Relaxed surfaces of YHgHf2N2 (P63/mmc)

Miller indices refer to the conventional cell with roughly a = 3.3 Å, c = 19.9 Å. A slab's termination, or an adsorbate's site, needn't be the most stable one. Unless it was free, the lattice is the bulk crystal's, which may come from another functional.

A (10-10) slab (16 Hf, 8 Hg, 16 N and 8 Y atoms), relaxed in r2SCAN:
48
Lattice="3.3287 0 0 0 19.8821 0 0 0 29.7138" pbc="T T F"
Hg 0 4.971 7.671
Hf 1.664 2.72 8.852
Hf 1.664 7.221 8.852
N 0 1.585 9.523
N 0 8.356 9.523
Y 1.664 0.061 10.57
Y 1.664 9.88 10.57
Hg 1.664 4.971 10.719
N 0 11.457 11.534
N 0 18.366 11.534
Hf 0 2.63 11.593
Hf 0 7.311 11.593
Hf 1.664 12.479 12.437
Hf 1.664 17.344 12.437
N 1.664 1.502 12.488
N 1.664 8.439 12.488
Hg 0 14.912 13.233
Y 0 0.051 13.435
Y 0 9.89 13.435
Hg 0 4.971 13.527
N 1.664 11.5 14.314
N 1.664 18.323 14.314
Hf 1.664 2.636 14.39
Hf 1.664 7.305 14.39
Hf 0 12.577 15.324
Hf 0 17.246 15.324
N 0 1.559 15.399
N 0 8.382 15.399
Hg 1.664 14.912 16.187
Y 1.664 9.992 16.279
Y 1.664 19.831 16.279
Hg 1.664 4.971 16.481
N 0 11.443 17.226
N 0 18.38 17.226
Hf 0 2.538 17.277
Hf 0 7.403 17.277
Hf 1.664 12.571 18.121
Hf 1.664 17.252 18.121
N 1.664 1.516 18.18
N 1.664 8.425 18.18
Hg 0 14.912 18.994
Y 0 10.002 19.144
Y 0 19.821 19.144
N 1.664 11.526 20.191
N 1.664 18.297 20.191
Hf 0 12.661 20.862
Hf 0 17.162 20.862
Hg 1.664 14.912 22.043

A (0001) slab (4 Hf, 2 Hg, 4 N and 2 Y atoms), relaxed in r2SCAN with the first 5 atoms held:
12
Lattice="3.3287 0 0 -1.6644 2.8828 0 0 0 32.835" pbc="T T F"
Y 0 0 12.621
N 1.664 0.961 14.182
Hf 0 1.922 15.244
Hg 0 0 17.591
Hf 0 1.922 19.938
Hg 0 0 7.717
Hf 1.664 0.961 9.991
N 0 1.922 11.07
N 1.664 0.961 21.001
Y 0 0 22.564
N 0 1.922 24.127
Hf 1.664 0.961 25.186

A (10-11) slab (16 Hf, 8 Hg, 16 N and 8 Y atoms), relaxed in r2SCAN with the first 26 atoms held:
48
Lattice="3.3287 0 0 1.6644 20.09 0 0 0 29.7034" pbc="T T F"
N 1.664 0.856 11.916
Hg 1.664 14.344 11.929
N 3.329 10.832 12.391
Y 1.664 19.263 12.643
N 1.664 7.604 12.894
Hg 3.329 4.092 13.356
N 3.329 17.58 13.37
Hf 1.664 11.745 13.495
Hf 1.664 1.631 13.97
Y 3.329 9.011 14.069
Hf 1.664 16.391 14.168
Hf 1.664 6.277 14.644
N 3.329 0.442 14.769
Hg 3.329 13.93 14.782
N 1.664 10.418 15.244
Y 3.329 18.849 15.496
N 3.329 7.19 15.747
Hg 1.664 3.678 16.209
N 1.664 17.166 16.223
Hf 3.329 11.331 16.347
Hf 3.329 1.217 16.823
Y 1.664 8.597 16.922
Hf 3.329 15.977 17.021
Hf 3.329 5.863 17.497
N 1.664 0.028 17.622
Hg 1.664 13.516 17.635
Hg 3.329 4.931 7.698
Hf 1.664 2.493 8.451
N 3.329 1.283 8.99
Hf 1.664 7.052 9.113
Y 3.329 19.711 9.82
N 3.329 8.043 9.976
Hg 1.664 4.501 10.589
N 1.664 17.996 10.553
Hf 3.329 2.048 11.168
Y 1.664 9.444 11.25
Hf 3.329 16.879 11.32
Hf 3.329 6.682 11.835
N 3.329 9.928 18.062
Y 1.664 18.435 18.319
N 1.664 6.747 18.542
Hf 1.664 10.911 19.155
N 3.329 16.789 19.189
Y 3.329 8.165 19.731
Hf 1.664 15.569 19.706
Hg 3.329 13.257 20.588
N 1.664 9.493 21.049
Hf 3.329 10.552 21.717

A (10-12) slab (16 Hf, 8 Hg, 16 N and 8 Y atoms), relaxed in r2SCAN:
48
Lattice="3.3287 0 0 0 20.7012 0 0 0 28.759" pbc="T T F"
Hf 1.664 6.507 7.952
Hg 1.664 3.755 8.768
N 0 7.456 8.754
Hf 0 1.414 9.352
N 1.664 0.122 9.675
Y 1.664 8.605 10.215
Y 0 19.112 10.27
Hf 0 5.838 10.5
N 1.664 17.327 10.778
Hf 0 16.113 11.372
N 0 9.807 11.55
Hg 0 3.144 11.742
N 1.664 6.685 11.695
Hg 1.664 13.588 11.654
Hf 1.664 0.622 11.951
N 0 19.979 12.493
Hf 1.664 10.654 12.614
Y 0 7.86 12.984
Y 1.664 18.326 13.025
Hf 1.664 5.113 13.277
N 0 16.543 13.446
Hf 1.664 15.232 14.156
N 1.664 9.198 14.269
Hg 0 12.696 14.264
Hg 1.664 2.385 14.495
N 0 5.883 14.49
Hf 0 20.55 14.603
N 1.664 19.239 15.313
Hf 0 9.968 15.482
Y 0 17.456 15.734
Y 1.664 7.221 15.775
Hf 0 4.427 16.145
N 1.664 15.803 16.266
Hf 0 14.459 16.808
Hg 1.664 11.937 17.017
Hg 0 1.493 17.105
N 0 8.396 17.064
N 1.664 5.274 17.209
Hf 1.664 19.669 17.387
N 0 18.455 17.981
Hf 1.664 9.243 18.259
Y 0 6.476 18.544
Y 1.664 16.671 18.489
N 0 14.959 19.084
Hf 1.664 13.667 19.407
N 1.664 7.625 20.005
Hg 0 11.326 19.991
Hf 0 8.574 20.807

A (20-21) slab (32 Hf, 16 Hg, 32 N and 16 Y atoms), relaxed in r2SCAN with the first 60 atoms held:
96
Lattice="3.3287 0 0 1.6644 39.8685 0 0 0 30.7044" pbc="T T F"
Hf 3.329 36.904 11.893
N 3.329 11.194 11.956
Hg 1.664 24.579 11.963
N 1.664 1.21 12.196
Y 1.664 29.537 12.322
N 3.329 17.995 12.449
N 1.664 8.01 12.689
Hg 1.664 34.494 12.682
Hf 3.329 22.169 12.752
Hf 1.664 12.184 12.991
Y 1.664 39.452 13.041
Hf 3.329 26.851 13.091
Hf 1.664 16.866 13.331
Hg 3.329 4.541 13.4
N 3.329 31.024 13.394
N 1.664 21.04 13.633
Y 3.329 9.498 13.76
N 3.329 37.825 13.887
Hg 3.329 14.456 14.119
N 1.664 27.84 14.126
Hf 1.664 2.13 14.189
Hf 1.664 32.014 14.429
Hf 1.664 6.812 14.529
Y 3.329 19.413 14.479
N 1.664 10.986 14.831
Hg 3.329 24.371 14.838
Hf 1.664 36.696 14.768
N 3.329 1.001 15.071
Y 3.329 29.328 15.197
N 1.664 17.786 15.324
N 3.329 7.802 15.564
Hf 1.664 21.96 15.627
Hg 3.329 34.286 15.557
Hf 3.329 11.976 15.866
Y 3.329 39.243 15.916
Hf 1.664 26.642 15.966
Hf 3.329 16.658 16.206
Hg 1.664 4.332 16.276
N 1.664 30.816 16.269
N 3.329 20.831 16.508
Y 1.664 9.29 16.635
N 1.664 37.617 16.762
Hg 1.664 14.247 16.994
N 3.329 27.632 17.001
Hf 3.329 1.922 17.064
Hf 3.329 31.806 17.304
Hf 3.329 6.604 17.404
Y 1.664 19.205 17.354
Hf 3.329 36.488 17.643
N 3.329 10.777 17.706
Hg 1.664 24.162 17.713
N 1.664 0.793 17.946
Y 1.664 29.12 18.073
N 3.329 17.578 18.199
N 1.664 7.594 18.439
Hg 1.664 34.077 18.432
Hf 3.329 21.752 18.502
Hf 1.664 11.767 18.742
Hf 3.329 26.434 18.841
Y 1.664 39.035 18.791
Hg 3.329 4.946 7.705
Hf 1.664 2.565 8.624
Hf 1.664 7.175 8.956
Hg 3.329 24.781 9.104
N 3.329 1.396 9.25
N 3.329 8.231 9.742
Hf 1.664 22.382 10.022
Y 3.329 39.665 10.205
Hf 1.664 27.021 10.354
Hg 1.664 4.74 10.609
N 3.329 21.228 10.656
Y 1.664 9.698 10.92
N 3.329 28.075 11.144
N 1.664 37.993 11.063
Hf 3.329 2.336 11.36
Y 1.664 19.618 11.634
Hf 3.329 7.011 11.701
Hf 1.664 16.45 19.036
N 3.329 30.529 19.114
N 1.664 20.663 19.336
Y 3.329 9.084 19.481
Hg 3.329 14.046 19.799
N 1.664 27.389 19.821
N 3.329 37.453 19.758
Hf 1.664 31.587 20.133
Y 3.329 18.992 20.185
Hf 1.664 36.266 20.353
N 1.664 10.538 20.679
Y 3.329 28.887 20.904
N 1.664 17.39 21.147
Hg 3.329 34.026 21.399
Hf 3.329 11.598 21.462
Hf 3.329 16.227 21.774
N 1.664 30.308 22.123
Hg 1.664 13.84 22.693
Hf 3.329 31.411 22.716
